Relaxed point defects in HfZr5N3 (Cmmm)

Each is one defect in a periodic cell, named by the atoms that it adds and removes. Nearby atoms may have rearranged, and its site needn't be the most stable one. Unless it was free, the lattice is the bulk crystal's, which may come from another functional.

One interstitial H atom (HHf6N18Zr30), relaxed in r2SCAN with the lattice free:
55
Lattice="7.6677 0.1117 0 0 0 9.8614 11.3348 -11.2559 0" pbc="T T T"
N 15.173 -11.181 1.636
Zr 17.448 -11.042 1.639
Zr 9.117 -7.582 1.637
N 11.388 -7.477 1.638
Zr 13.664 -7.277 1.64
Zr 5.348 -3.829 1.64
N 7.623 -3.629 1.638
Zr 9.895 -3.524 1.638
Zr 1.564 -0.064 1.639
N 11.339 -11.237 3.281
Zr 15.084 -9.632 3.282
Hf 11.484 -8.985 3.281
N 7.558 -7.48 3.28
Zr 11.31 -5.89 3.286
Zr 7.701 -5.217 3.286
N 3.786 -3.738 3.28
Hf 7.527 -2.121 3.281
Zr 3.928 -1.475 3.282
N 15.173 -11.181 4.926
Zr 17.449 -11.047 4.926
Zr 9.115 -7.572 4.926
N 11.392 -7.476 4.926
Zr 13.667 -7.297 4.926
Zr 5.345 -3.81 4.926
N 7.62 -3.631 4.926
Zr 9.897 -3.534 4.926
Zr 1.563 -0.06 4.926
N 11.339 -11.237 6.571
Zr 15.084 -9.632 6.569
Hf 11.484 -8.985 6.57
N 7.558 -7.48 6.572
Zr 11.31 -5.89 6.566
Zr 7.701 -5.217 6.566
N 3.786 -3.738 6.572
Hf 7.527 -2.121 6.57
Zr 3.928 -1.475 6.569
N 15.173 -11.181 8.215
Zr 17.448 -11.042 8.212
Zr 9.117 -7.582 8.214
N 11.388 -7.477 8.213
Zr 13.664 -7.277 8.211
Zr 5.348 -3.829 8.211
N 7.623 -3.629 8.213
Zr 9.895 -3.524 8.214
Zr 1.564 -0.064 8.212
N 11.339 -11.237 9.856
Zr 15.073 -9.629 9.856
Hf 11.488 -8.986 9.856
N 7.567 -7.486 9.856
Zr 11.255 -5.891 9.856
H 5.672 -5.609 9.856
Zr 7.757 -5.215 9.856
N 3.777 -3.732 9.856
Hf 7.524 -2.12 9.856
Zr 3.938 -1.477 9.856

One interstitial He atom (HeHf8N24Zr40), relaxed in r2SCAN with the lattice free:
73
Lattice="7.6761 0.1343 -6.5711 15.3538 0.2681 0.0019 11.3135 -11.2439 -16.4283" pbc="T T T"
Zr 17.411 -11.02 -21.366
N 22.819 -11.041 -21.369
Zr 25.096 -10.867 -21.369
N 30.491 -10.904 -21.365
Zr 22.703 -9.489 -19.722
Zr 30.381 -9.351 -19.719
Hf 19.121 -8.861 -19.708
Hf 26.83 -8.719 -19.722
Zr 17.416 -11.015 -18.078
N 22.809 -11.038 -18.082
Zr 25.093 -10.884 -18.084
Hf 26.798 -8.729 -16.455
N 18.977 -11.106 -16.436
Zr 15.027 -9.627 -16.442
Zr 22.706 -9.482 -16.439
Hf 19.153 -8.851 -16.439
N 15.219 -7.337 -16.408
N 22.874 -7.219 -16.439
Zr 16.785 -7.502 -14.797
Zr 13.583 -7.421 -14.798
N 19.057 -7.333 -14.796
Zr 24.426 -7.343 -14.793
N 26.685 -7.242 -14.796
Zr 21.324 -7.13 -14.794
He 14.292 -5.57 -14.801
N 15.219 -7.336 -13.184
N 22.875 -7.221 -13.151
Zr 11.253 -5.891 -13.168
Zr 23.049 -4.951 -13.152
Zr 18.947 -5.752 -13.148
Zr 15.448 -5.066 -13.062
Zr 9.084 -7.603 -11.516
N 11.361 -7.47 -11.509
Zr 16.76 -7.471 -11.507
N 19.038 -7.338 -11.511
Zr 13.647 -7.245 -11.53
Zr 21.323 -7.111 -11.49
Zr 13 -3.71 -11.513
Zr 20.675 -3.581 -11.505
N 15.294 -3.497 -11.499
Zr 17.573 -3.352 -11.507
N 22.968 -3.364 -11.522
Zr 25.247 -3.215 -11.512
Zr 23.127 -4.931 -9.958
Zr 11.27 -5.886 -9.871
Zr 18.93 -5.758 -9.854
Zr 15.372 -5.087 -9.869
N 11.445 -3.615 -9.872
N 19.105 -3.485 -9.871
N 7.595 -3.654 -8.225
Zr 12.995 -3.7 -8.226
Zr 9.874 -3.513 -8.227
N 15.268 -3.494 -8.224
Zr 20.637 -3.498 -8.223
Zr 17.55 -3.367 -8.224
N 11.445 -3.616 -6.579
N 19.107 -3.485 -6.575
Hf 7.496 -2.116 -6.58
Hf 15.172 -1.986 -6.581
Zr 11.613 -1.348 -6.581
Zr 19.279 -1.208 -6.584
Zr 9.217 0.05 -4.939
Zr 16.896 0.171 -4.939
Hf 7.497 -2.121 -3.294
Hf 15.171 -1.982 -3.3
Zr 3.935 -1.479 -3.298
Zr 11.604 -1.345 -3.297
N 7.659 0.133 -3.298
N 15.339 0.269 -3.298
Zr 9.217 0.038 -1.653
N 3.819 0.064 -1.653
Zr 16.891 0.162 -1.652
N 15.336 0.264 -0.007

One interstitial F atom (FHf8N24Zr40), relaxed in r2SCAN with the lattice free:
73
Lattice="7.659 -0.1447 -6.57 15.3188 -0.2881 0.0009 11.7032 -11.6802 -16.4265" pbc="T T T"
Zr 28.579 -11.859 -21.349
Zr 20.919 -11.721 -21.346
N 27.027 -11.968 -19.704
Zr 30.973 -10.487 -19.708
Zr 23.324 -10.352 -19.71
Hf 26.834 -9.711 -19.705
Hf 19.164 -9.58 -19.698
N 23.186 -11.886 -18.061
Zr 28.581 -11.852 -18.062
Zr 20.915 -11.709 -18.062
Zr 23.312 -10.339 -16.417
Zr 15.668 -10.214 -16.419
Hf 26.825 -9.722 -16.424
Hf 19.173 -9.566 -16.419
N 23.117 -8.069 -16.419
N 15.436 -7.917 -16.404
Zr 13.893 -8.217 -14.78
Zr 21.563 -8.189 -14.777
N 26.943 -8.207 -14.776
N 19.286 -8.058 -14.778
Zr 24.68 -7.966 -14.777
Zr 17.017 -7.835 -14.778
F 13.513 -5.987 -14.777
N 15.433 -7.915 -13.152
N 23.118 -8.07 -13.135
Zr 19.386 -6.464 -13.143
Zr 11.733 -6.338 -13.116
Zr 22.96 -5.8 -13.14
Zr 15.293 -5.636 -13.114
Zr 21.558 -8.197 -11.502
Zr 13.899 -8.05 -11.482
N 19.275 -8.039 -11.497
N 11.616 -7.895 -11.489
Zr 17.004 -7.83 -11.498
Zr 9.343 -7.686 -11.487
Zr 25.343 -4.432 -11.497
Zr 17.683 -4.288 -11.486
N 23.071 -4.223 -11.495
N 15.411 -4.08 -11.487
Zr 20.788 -4.068 -11.502
Zr 13.129 -3.921 -11.482
Zr 19.393 -6.482 -9.87
Zr 22.953 -5.78 -9.868
Zr 11.726 -6.318 -9.844
Zr 15.301 -5.654 -9.84
N 19.253 -4.203 -9.832
N 11.569 -4.048 -9.849
Zr 17.669 -4.283 -8.206
Zr 10.007 -4.152 -8.207
N 15.4 -4.061 -8.206
N 7.743 -3.911 -8.208
Zr 13.123 -3.929 -8.207
Zr 20.793 -3.901 -8.204
N 19.251 -4.201 -6.58
N 11.569 -4.05 -6.565
Hf 15.514 -2.552 -6.565
Hf 7.861 -2.396 -6.56
Zr 19.018 -1.905 -6.565
Zr 11.375 -1.779 -6.567
N 15.321 -0.291 -6.564
N 7.662 -0.147 -6.564
Zr 13.772 -0.409 -4.922
N 19.151 -0.36 -4.919
Zr 6.105 -0.266 -4.922
N 11.501 -0.232 -4.923
Hf 15.522 -2.539 -3.286
Hf 7.853 -2.407 -3.279
Zr 11.363 -1.766 -3.274
Zr 3.713 -1.631 -3.276
N 7.659 -0.151 -3.28
Zr 13.767 -0.397 -1.638
Zr 6.108 -0.259 -1.635
N 3.832 -0.078 -1.638

One interstitial O atom (Hf8N24OZr40), relaxed in r2SCAN with the lattice free:
73
Lattice="7.6549 -0.1614 -6.5633 15.3088 -0.3199 -0.0011 11.7192 -11.7005 -16.41" pbc="T T T"
Zr 28.583 -11.906 -21.328
Zr 20.926 -11.761 -21.325
N 27.034 -12.017 -19.688
Zr 30.992 -10.546 -19.692
Zr 23.339 -10.396 -19.685
Hf 26.833 -9.761 -19.685
Hf 19.17 -9.617 -19.676
Zr 28.588 -11.902 -18.046
Zr 20.93 -11.75 -18.044
Zr 23.333 -10.381 -16.403
Zr 15.688 -10.24 -16.41
Hf 26.825 -9.774 -16.411
Hf 19.177 -9.603 -16.403
N 23.132 -8.111 -16.402
N 15.457 -7.951 -16.395
N 26.939 -8.294 -14.763
Zr 13.915 -8.17 -14.765
Zr 21.572 -8.239 -14.763
N 19.298 -8.091 -14.764
Zr 24.691 -7.993 -14.763
Zr 17.034 -7.849 -14.764
O 13.517 -6.014 -14.762
N 23.131 -8.111 -13.124
N 15.455 -7.95 -13.132
Zr 19.415 -6.505 -13.127
Zr 11.83 -6.347 -13.149
Zr 22.927 -5.842 -13.124
Zr 15.206 -5.68 -13.146
Zr 21.57 -8.262 -11.501
Zr 13.916 -8.1 -11.463
N 19.29 -8.07 -11.476
N 11.636 -7.913 -11.488
Zr 17.022 -7.84 -11.488
Zr 9.368 -7.682 -11.475
Zr 25.321 -4.505 -11.488
Zr 17.666 -4.346 -11.475
N 23.053 -4.274 -11.475
N 15.398 -4.117 -11.487
Zr 20.773 -4.087 -11.5
Zr 13.118 -3.925 -11.462
Zr 19.483 -6.507 -9.817
Zr 11.761 -6.345 -9.838
Zr 22.858 -5.84 -9.814
Zr 15.273 -5.682 -9.836
N 19.233 -4.237 -9.83
N 11.557 -4.076 -9.838
Zr 17.654 -4.338 -8.199
Zr 9.997 -4.194 -8.2
N 15.39 -4.096 -8.198
Zr 20.773 -4.017 -8.198
N 7.749 -3.893 -8.2
Zr 13.116 -3.948 -8.2
N 19.231 -4.236 -6.568
N 11.557 -4.076 -6.56
Hf 15.511 -2.584 -6.559
Hf 7.863 -2.413 -6.552
Zr 19 -1.947 -6.553
Zr 11.355 -1.805 -6.56
N 15.312 -0.324 -6.558
N 7.658 -0.164 -6.557
Zr 13.759 -0.437 -4.918
N 19.138 -0.402 -4.916
Zr 6.1 -0.284 -4.917
N 11.484 -0.246 -4.918
Hf 15.519 -2.57 -3.287
Hf 7.855 -2.425 -3.278
Zr 11.35 -1.791 -3.277
Zr 3.696 -1.641 -3.27
N 7.655 -0.17 -3.275
Zr 13.763 -0.426 -1.637
Zr 6.106 -0.281 -1.634
N 11.485 -0.241 -1.634
N 3.831 -0.084 -1.637

One interstitial B atom (BHf8N24Zr40), relaxed in r2SCAN with the lattice free:
73
Lattice="7.671 -0.1519 -6.5585 15.3429 -0.3037 0.001 11.7305 -11.7205 -16.3967" pbc="T T T"
Zr 28.626 -11.913 -21.309
Zr 20.951 -11.786 -21.308
N 27.085 -12.016 -19.666
Zr 31.034 -10.544 -19.673
Zr 23.382 -10.411 -19.655
Hf 26.897 -9.757 -19.672
Hf 19.188 -9.622 -19.664
Zr 28.638 -11.905 -18.025
Zr 20.961 -11.767 -18.034
Zr 23.353 -10.384 -16.387
Zr 15.72 -10.267 -16.407
Hf 26.862 -9.768 -16.391
Hf 19.226 -9.61 -16.387
N 23.158 -8.107 -16.392
N 15.503 -7.993 -16.387
Zr 13.964 -8.221 -14.752
N 19.332 -8.083 -14.752
Zr 17.071 -7.873 -14.752
B 13.539 -6.015 -14.751
N 26.943 -8.333 -14.748
Zr 21.605 -8.223 -14.75
Zr 24.711 -8.004 -14.749
Zr 11.79 -6.331 -13.156
Zr 15.289 -5.698 -13.153
N 23.159 -8.109 -13.107
N 15.503 -7.992 -13.116
Zr 19.444 -6.502 -13.098
Zr 22.977 -5.831 -13.096
Zr 21.622 -8.259 -11.475
Zr 13.949 -8.103 -11.467
N 19.335 -8.099 -11.461
N 11.662 -7.949 -11.482
Zr 17.058 -7.862 -11.471
Zr 9.388 -7.715 -11.469
Zr 25.362 -4.466 -11.473
Zr 17.691 -4.32 -11.471
N 23.087 -4.232 -11.461
N 15.415 -4.082 -11.481
Zr 20.801 -4.078 -11.475
Zr 13.128 -3.922 -11.467
Zr 19.461 -6.483 -9.789
Zr 11.772 -6.35 -9.847
Zr 22.96 -5.85 -9.787
Zr 15.305 -5.679 -9.845
N 19.247 -4.189 -9.827
N 11.591 -4.072 -9.836
Zr 17.679 -4.308 -8.191
Zr 10.039 -4.177 -8.193
N 15.418 -4.098 -8.191
Zr 13.145 -3.958 -8.193
Zr 20.786 -3.96 -8.19
N 7.807 -3.849 -8.194
N 19.247 -4.188 -6.556
N 11.592 -4.074 -6.551
Hf 15.524 -2.571 -6.556
Hf 7.888 -2.413 -6.552
Zr 11.396 -1.797 -6.555
N 15.345 -0.306 -6.552
N 7.674 -0.154 -6.553
Zr 19.03 -1.914 -6.535
Zr 13.789 -0.414 -4.909
N 19.174 -0.379 -4.907
Zr 6.112 -0.276 -4.917
N 11.503 -0.227 -4.918
Hf 15.562 -2.559 -3.279
Hf 7.852 -2.424 -3.271
Zr 11.367 -1.77 -3.288
Zr 3.716 -1.637 -3.27
N 7.665 -0.166 -3.277
Zr 13.799 -0.396 -1.635
Zr 6.124 -0.268 -1.634
N 11.516 -0.234 -1.628
N 3.845 -0.082 -1.639
